Relaxed surfaces of Cs2KFeF6 (Fm-3m)

Miller indices refer to the conventional cell with roughly a = 9.1 Å. A slab's termination, or an adsorbate's site, needn't be the most stable one. Unless it was free, the lattice is the bulk crystal's, which may come from another functional.

A (100) slab (6 Cs, 18 F, 3 Fe and 3 K atoms, net moment 15 μB), relaxed in r2SCAN with the first 10 atoms held:
30
Lattice="6.391 0 0 0 6.391 0 0 0 27.9898" pbc="T T F"
Fe 0 0 12.709
F 1.377 1.377 12.709
F 5.014 1.377 12.709
K 3.195 3.195 12.709
F 1.377 5.014 12.709
F 5.014 5.014 12.709
F 0 0 14.657
Cs 3.195 0 14.969
Cs 0 3.195 14.969
F 3.195 3.195 15.281
K 0 0 7.963
F 1.863 1.863 8.183
F 4.528 1.863 8.183
F 1.863 4.528 8.183
F 4.528 4.528 8.183
Fe 3.195 3.195 8.381
F 3.195 3.195 10.255
Cs 3.195 0 10.412
Cs 0 3.195 10.412
F 0 0 10.736
F 1.819 1.819 17.231
F 4.572 1.819 17.231
Fe 3.195 3.195 17.236
F 1.819 4.572 17.231
F 4.572 4.572 17.231
K 0 0 17.253
F 3.195 3.195 19.18
Cs 3.195 0 19.398
Cs 0 3.195 19.398
F 0 0 19.746

A (111) slab (8 Cs, 24 F, 4 Fe and 4 K atoms, net moment 20 μB), relaxed in r2SCAN:
40
Lattice="6.391 0 0 0 11.0695 0 0 0 26.8165" pbc="T T F"
K 0 3.667 8.314
F 1.809 4.656 9.585
F 4.582 4.656 9.585
F 3.195 7.076 9.629
Cs 0 7.608 9.608
Cs 3.195 1.648 9.732
F 0 1.672 9.714
F 1.384 10.329 9.77
F 5.007 10.329 9.77
Fe 3.195 5.503 10.684
Fe 0 0.039 10.834
F 3.195 3.908 11.846
F 1.8 6.272 11.834
F 4.591 6.272 11.834
F 1.37 0.868 11.975
F 5.021 0.868 11.975
Cs 3.195 9.198 11.99
F 0 9.519 11.983
Cs 0 3.698 12.19
K 0 7.348 13.351
K 3.195 1.876 13.465
Cs 3.195 5.527 14.626
Cs 0 0.026 14.826
F 1.826 8.356 14.842
F 4.565 8.356 14.842
F 3.195 10.775 14.834
F 1.395 2.953 14.983
F 4.996 2.953 14.983
F 0 5.316 14.97
Fe 3.195 9.186 15.982
Fe 0 3.722 16.133
F 1.812 9.965 17.046
F 4.579 9.965 17.046
Cs 0 7.576 17.085
F 3.195 7.553 17.102
Cs 3.195 1.616 17.209
F 0 2.149 17.187
F 1.387 4.569 17.231
F 5.004 4.569 17.231
K 3.195 5.558 18.502

A (100) slab (6 Cs, 18 F, 3 Fe and 3 K atoms, net moment 15 μB), relaxed in r2SCAN:
30
Lattice="6.391 0 0 0 6.391 0 0 0 29.9374" pbc="T T F"
Cs 3.195 0 8.493
F 3.195 3.195 8.505
Fe 3.195 3.195 10.407
K 0 0 10.525
F 1.847 1.765 10.458
F 4.544 1.765 10.458
F 1.847 4.626 10.458
F 4.544 4.626 10.458
F 3.195 3.195 12.372
Cs 0 3.195 12.645
Cs 3.195 0 12.757
F 0 0 13.02
Fe 0 0 14.969
F 1.375 1.375 14.969
F 5.016 1.375 14.969
K 3.195 3.195 14.969
F 1.375 5.016 14.969
F 5.016 5.016 14.969
F 0 0 16.917
Cs 3.195 0 17.18
Cs 0 3.195 17.292
F 3.195 3.195 17.565
K 0 0 19.412
F 1.847 1.765 19.48
F 4.544 1.765 19.48
Fe 3.195 3.195 19.53
F 1.847 4.626 19.48
F 4.544 4.626 19.48
Cs 3.195 0 21.444
F 3.195 3.195 21.432

A (110) slab (8 Cs, 24 F, 4 Fe and 4 K atoms, net moment 20 μB), relaxed in r2SCAN:
40
Lattice="6.391 0 0 0 9.0382 0 0 0 28.7207" pbc="T T F"
F 1.44 0 8.408
F 4.951 0 8.408
K 0 4.519 9.543
Fe 0 0 9.621
Cs 3.195 2.01 9.618
Cs 3.195 7.028 9.618
F 0 1.98 9.719
F 0 7.059 9.719
F 1.366 0 11.092
F 5.025 0 11.092
F 1.84 4.519 11.235
F 4.551 4.519 11.235
Fe 3.195 4.519 12.644
F 3.195 2.573 12.67
F 3.195 6.465 12.67
Cs 0 2.223 12.772
Cs 0 6.816 12.772
K 3.195 0 12.887
F 1.813 4.519 14.011
F 4.578 4.519 14.011
F 1.383 0 14.71
F 5.008 0 14.71
K 0 4.519 15.834
Cs 3.195 2.297 15.949
Cs 3.195 6.742 15.949
Fe 0 0 16.077
F 0 1.946 16.051
F 0 7.092 16.051
F 1.356 0 17.486
F 5.035 0 17.486
F 1.829 4.519 17.629
F 4.562 4.519 17.629
F 3.195 2.54 19.002
F 3.195 6.499 19.002
Cs 0 2.509 19.102
Fe 3.195 4.519 19.099
Cs 0 6.529 19.102
K 3.195 0 19.178
F 1.756 4.519 20.312
F 4.635 4.519 20.312

A (210) slab (12 Cs, 36 F, 6 Fe and 6 K atoms, net moment 30 μB), relaxed in r2SCAN:
60
Lattice="9.0382 0 0 -4.5191 10.1051 0 0 0 28.5061" pbc="T T F"
F 0.175 4.397 8.406
Cs 2.128 9.467 8.393
F 1.986 6.287 8.953
F 4.845 1.43 9.111
F -1.784 6.02 9.23
K 4.636 6.173 9.185
Fe 0.125 5.979 9.363
F -0.104 0.868 9.531
F 0.083 7.817 9.87
Cs 2.307 2.749 10.005
Cs 6.896 3.011 10.253
F 4.401 8.336 10.383
F 0.239 5.253 11.077
K -0.073 10.096 11.168
Fe 4.492 10.094 11.231
F -2.617 10.087 11.293
F 2.524 10.09 11.301
F 4.533 4.895 11.397
F -0.02 1.732 12.12
Cs -2.263 7.131 12.257
Cs 2.303 7.12 12.315
F 4.528 2.294 12.377
F 4.495 9.217 12.981
F 2.591 4.06 13.193
Fe 4.53 4.052 13.18
F 6.481 4.078 13.181
K 0.025 4.013 13.268
F -0.027 8.894 13.545
F 4.539 5.816 14.024
Cs 6.755 1.004 14.248
Cs 2.283 1.017 14.258
F -0.019 6.31 14.482
F 4.546 3.232 14.961
K 4.494 8.113 15.238
F -1.962 8.048 15.325
Fe -0.011 8.074 15.326
F 1.928 8.066 15.313
F 0.024 2.91 15.525
F -0.008 9.832 16.129
Cs 2.216 5.006 16.191
Cs 6.783 4.995 16.249
F 0.02 0.289 16.386
F -0.014 7.231 17.109
F 1.995 2.036 17.206
F 7.136 2.04 17.213
Fe 0.027 2.032 17.275
K 4.592 2.03 17.339
F 4.28 6.873 17.429
F 0.119 3.79 18.123
Cs -2.377 9.115 18.253
Cs 2.212 9.377 18.501
F 4.436 4.309 18.637
F 0.104 1.153 18.975
Fe 4.395 6.147 19.143
K -0.117 5.953 19.321
F 6.303 6.106 19.276
F 4.193 0.591 19.395
F 2.533 5.839 19.553
Cs 2.392 2.659 20.113
F 4.344 7.729 20.1
